Relaxed surfaces of MgZnSiO4 (Pnma)

Miller indices refer to the conventional cell with roughly a = 10.3 Å, b = 6.0 Å, c = 4.8 Å. A slab's termination, or an adsorbate's site, needn't be the most stable one. Unless it was free, the lattice is the bulk crystal's, which may come from another functional.

A (100) slab (8 Mg, 32 O, 8 Si and 8 Zn atoms), relaxed in r2SCAN:
56
Lattice="4.7695 0 0 0 6.0042 0 0 0 34.0492" pbc="T T F"
Zn 4.445 1.501 7.608
O 3.735 3.185 7.688
O 3.735 5.821 7.688
Si 4.411 4.503 8.378
O 1.222 4.503 8.569
O 1.131 1.501 8.901
Mg 2.358 3.051 9.371
Mg 2.358 5.955 9.371
O 3.665 4.503 9.883
O 3.538 1.501 10.25
Si 0.376 1.501 10.406
O 1.071 0.191 11.085
O 1.071 2.811 11.085
Zn 0.048 4.503 11.581
Zn 2.469 1.501 12.268
O 3.457 3.196 12.816
O 3.457 5.81 12.816
Si 2.746 4.503 13.514
O 1.136 4.503 13.581
O 1.324 1.501 13.953
Mg 0.018 3.005 14.478
Mg 0.018 6.001 14.478
O 3.476 4.503 15.007
Si 2.051 1.501 15.447
O 3.664 1.501 15.382
O 1.344 0.193 16.14
O 1.344 2.809 16.14
Zn 2.336 4.503 16.707
Zn 4.72 1.501 17.342
O 3.729 3.195 17.909
O 3.729 5.811 17.909
Si 4.436 4.503 18.602
O 1.28 4.503 18.668
O 1.091 1.501 19.042
Mg 2.403 0.003 19.571
Mg 2.403 2.999 19.571
O 3.709 4.503 20.096
Si 0.361 1.501 20.535
O 3.521 1.501 20.468
O 1.072 0.194 21.234
O 1.072 2.808 21.234
Zn 0.085 4.503 21.781
Zn 2.432 1.501 22.468
O 3.456 3.193 22.965
O 3.456 5.813 22.965
Si 2.761 4.503 23.644
O 1.153 4.503 23.799
O 1.28 1.501 24.166
Mg 4.743 0.049 24.678
Mg 4.743 2.953 24.678
O 3.516 4.503 25.148
O 3.607 1.501 25.48
Si 2.026 1.501 25.672
O 1.35 0.183 26.361
O 1.35 2.819 26.361
Zn 2.06 4.503 26.441
